Relaxed surfaces of ZrSi2O6 (P-31m)

Miller indices refer to the conventional cell with roughly a = 4.7 Å, c = 4.3 Å. A slab's termination, or an adsorbate's site, needn't be the most stable one. Unless it was free, the lattice is the bulk crystal's, which may come from another functional.

A (10-11) slab (24 O, 8 Si and 4 Zr atoms), relaxed in r2SCAN:
36
Lattice="4.6422 0 0 2.3211 6.0694 0 0 0 26.1587" pbc="T T F"
O 6.019 6.043 7.53
O 3.027 2.387 7.723
Si 2.447 0.86 8.207
O 3.806 5.354 8.221
O 0.879 1.473 8.618
Zr 4.476 3.377 8.585
Si 2.322 5.938 8.926
O 1.706 4.331 9.392
O 3.201 0.738 9.731
O 3.826 3.389 10.489
O 3.006 5.826 10.629
Si 2.321 4.221 11.019
O 1.498 2.66 11.332
Zr 2.273 0.696 11.611
O 5.511 4.86 11.794
Si 4.67 3.316 12.074
O 4.009 1.709 12.428
O 3.189 4.159 12.579
O 1.453 0.735 13.58
O 5.275 3.184 13.73
Si 4.614 1.577 14.085
O 3.773 0.033 14.364
Zr 2.369 4.198 14.547
O 3.144 2.234 14.827
Si 2.321 0.672 15.139
O 3.957 5.137 15.53
O 0.817 1.505 15.67
O 6.084 4.156 16.428
O 2.936 0.562 16.767
Si 4.642 5.025 17.233
O 3.763 3.421 17.541
Zr 4.809 1.517 17.574
O 3.157 5.609 17.938
Si 2.196 4.034 17.952
O 1.615 2.506 18.436
O 5.587 4.92 18.629

A (11-22) slab (42 O, 14 Si and 7 Zr atoms), relaxed in r2SCAN:
63
Lattice="6.4981 0 0 0 8.0404 0 0 0 25.2487" pbc="T T F"
O 6.004 0.114 7.184
O 1.797 7.601 7.537
O 4.957 2.35 7.586
O 5.072 6.019 7.633
Si 6.376 1.586 7.848
O 1.207 2.445 7.756
O 1.072 5.303 7.751
Si 0.241 6.708 7.843
Zr 3.651 7.923 7.846
O 3.616 4.082 8.976
Zr 1.52 3.975 9.13
O 3.451 1.406 9.249
Si 4.676 2.725 9.29
Si 4.799 5.403 9.271
O 3.513 6.617 9.324
O 5.868 4.043 9.44
O 6.04 1.44 9.49
O 6.247 6.724 9.488
O 1.941 8.031 10.756
O 1.803 2.567 10.852
O 1.854 5.438 10.862
Si 3.056 1.351 10.968
O 4.361 2.605 11.025
O 4.459 5.484 11.046
Si 3.079 6.674 11.01
Zr 6.323 0.022 11.078
O 4.217 0.012 11.265
O 0.308 4.016 12.34
O 0.175 1.497 12.501
O 0.176 6.553 12.481
Si 1.461 2.708 12.599
Zr 4.71 4.033 12.599
Si 1.461 5.323 12.599
O 2.747 1.497 12.697
O 2.746 6.553 12.717
O 2.614 4.016 12.858
O 5.203 0.012 13.933
Zr 3.097 0.022 14.119
Si 6.364 1.351 14.229
O 5.06 2.605 14.173
O 4.961 5.484 14.152
Si 6.341 6.674 14.188
O 1.119 2.567 14.346
O 1.068 5.438 14.336
O 0.981 8.031 14.442
O 3.38 1.44 15.708
O 3.173 6.724 15.71
O 3.552 4.043 15.758
O 5.969 1.406 15.949
Si 4.745 2.725 15.907
Si 4.621 5.403 15.927
O 5.907 6.617 15.874
Zr 1.403 3.975 16.068
O 5.805 4.082 16.222
Si 3.044 1.586 17.35
O 1.715 2.445 17.441
O 1.85 5.303 17.447
Si 2.681 6.708 17.354
Zr 5.769 7.923 17.352
O 4.463 2.35 17.612
O 4.348 6.019 17.565
O 1.125 7.601 17.66
O 3.416 0.114 18.014
